Relaxed structures: Fm-3m Na2Te(111) on Fm-3m K2Te(111)

4 cells of Na2Te(111) on 3 of K2Te(111), with [1-10] along [1-21]; the film is strained by −2.5% and −2.5% in the plane and +1.7% along its normal. The learned potential PET-MAD placed the film on the substrate, for up to three pairs of terminations. DFT then relaxed up to 6 Å on each side of the interface, with the rest of the substrate held and the rest of the film rigid, and the same atoms of each slab alone.

The interface (24 K, 40 Na and 32 Te atoms), relaxed in r2SCAN+rVV10:
96
Lattice="0 9.9585 0 -8.6243 -4.9793 0 0 0 51.2" pbc="T T F"
K -2.876 -1.657 6.854
K -5.751 3.322 6.854
K -0.001 3.322 6.854
Te -5.75 0.001 7.96
Te 0 0.001 7.96
Te -2.875 4.98 7.96
K -5.741 -3.311 9.173
K -8.616 1.669 9.173
K -2.867 1.669 9.173
K -5.75 0 11.507
K 0 0 11.507
K -2.875 4.979 11.507
Te -5.75 -3.32 12.68
Te -2.875 1.66 12.68
Te 0 6.639 12.68
K -2.875 -1.66 13.854
K -5.75 3.32 13.854
K 0 3.319 13.854
K -5.75 -3.32 16.201
K -2.875 1.66 16.201
K 0 6.639 16.201
Te -2.875 -1.66 17.375
Te -5.75 3.32 17.375
Te 0 3.32 17.375
K -5.75 0 18.549
K 0 0 18.549
K -2.875 4.979 18.549
K -5.765 3.336 20.814
K -2.88 -1.655 20.899
K -0.007 3.337 20.931
Te -5.745 -0.065 22.034
Te -0.089 0.043 22.036
Te -2.834 5.039 22.038
K -3.071 1.793 23.117
K -8.402 1.78 23.189
K -5.801 6.435 23.179
Na -5.733 -1.011 25.122
Na -0.902 0.61 25.132
Na -1.975 5.477 25.094
Na -5.715 3.384 25.805
Te -8.597 -1.599 26.182
Te -4.005 1.012 26.424
Te -8.62 3.082 26.427
Te -4.537 6.053 26.434
Na -7.33 -4.078 27.544
Na -2.838 -1.605 27.477
Na -7.091 0.741 27.538
Na -2.751 3.505 27.55
Na -8.595 -1.594 29.516
Na -4.247 0.903 29.543
Na -8.605 3.341 29.54
Na -4.322 5.895 29.546
Te -7.162 -4.083 30.636
Te -2.849 -1.594 30.636
Te -7.162 0.896 30.636
Te -2.849 3.386 30.636
Na -5.725 -1.592 31.728
Na -1.413 0.897 31.728
Na -5.725 3.387 31.728
Na -1.413 5.877 31.728
Na -7.16 -4.083 33.788
Na -2.848 -1.594 33.788
Na -7.16 0.896 33.788
Na -2.848 3.386 33.788
Te -5.724 -1.594 34.879
Te -1.412 0.896 34.879
Te -5.724 3.386 34.879
Te -1.412 5.875 34.879
Na -8.6 -1.592 35.97
Na -4.287 0.897 35.97
Na -8.6 3.387 35.97
Na -4.287 5.877 35.97
Na -5.722 -1.594 38.031
Na -1.41 0.896 38.031
Na -5.722 3.386 38.031
Na -1.41 5.875 38.031
Te -8.599 -1.594 39.121
Te -4.287 0.896 39.121
Te -8.599 3.386 39.121
Te -4.287 5.875 39.121
Na -7.166 -4.085 40.216
Na -2.854 -1.595 40.216
Na -7.166 0.894 40.216
Na -2.854 3.384 40.216
Na -8.589 -1.589 42.251
Na -4.277 0.901 42.251
Na -8.589 3.391 42.251
Na -4.277 5.88 42.251
Te -7.157 -4.081 43.392
Te -2.844 -1.591 43.392
Te -7.157 0.898 43.392
Te -2.844 3.388 43.392
Na -5.721 -1.591 44.346
Na -1.409 0.899 44.346
Na -5.721 3.389 44.346
Na -1.409 5.878 44.346

The strained slab of Fm-3m Na2Te(111) alone (40 Na and 20 Te atoms), relaxed in r2SCAN+rVV10:
60
Lattice="0 9.9585 0 -8.6243 -4.9793 0 0 0 32" pbc="T T F"
Na -5.725 -1.592 6.545
Na -1.413 0.896 6.544
Na -5.723 3.386 6.543
Na -1.413 5.878 6.54
Te -8.598 -1.592 7.486
Te -4.285 0.896 7.488
Te -8.599 3.386 7.485
Te -4.285 5.878 7.488
Na -7.166 -4.086 8.617
Na -2.849 -1.595 8.624
Na -7.16 0.894 8.618
Na -2.85 3.387 8.62
Na -8.6 -1.594 10.654
Na -4.288 0.896 10.653
Na -8.599 3.384 10.652
Na -4.289 5.874 10.653
Te -7.162 -4.083 11.75
Te -2.849 -1.594 11.75
Te -7.162 0.896 11.75
Te -2.849 3.386 11.75
Na -5.725 -1.592 12.842
Na -1.413 0.897 12.842
Na -5.725 3.387 12.842
Na -1.413 5.877 12.842
Na -7.16 -4.083 14.902
Na -2.848 -1.594 14.902
Na -7.16 0.896 14.902
Na -2.848 3.386 14.902
Te -5.724 -1.594 15.992
Te -1.412 0.896 15.992
Te -5.724 3.386 15.992
Te -1.412 5.875 15.992
Na -8.6 -1.592 17.084
Na -4.287 0.897 17.084
Na -8.6 3.387 17.084
Na -4.287 5.877 17.084
Na -5.722 -1.594 19.144
Na -1.41 0.896 19.144
Na -5.722 3.386 19.144
Na -1.41 5.875 19.144
Te -8.599 -1.594 20.235
Te -4.287 0.896 20.235
Te -8.599 3.386 20.235
Te -4.287 5.875 20.235
Na -7.166 -4.085 21.33
Na -2.854 -1.595 21.33
Na -7.166 0.894 21.33
Na -2.854 3.384 21.33
Na -8.589 -1.589 23.365
Na -4.277 0.901 23.365
Na -8.589 3.391 23.365
Na -4.277 5.88 23.365
Te -7.157 -4.081 24.506
Te -2.844 -1.591 24.506
Te -7.157 0.898 24.506
Te -2.844 3.388 24.506
Na -5.721 -1.591 25.46
Na -1.409 0.899 25.46
Na -5.721 3.389 25.46
Na -1.409 5.878 25.46
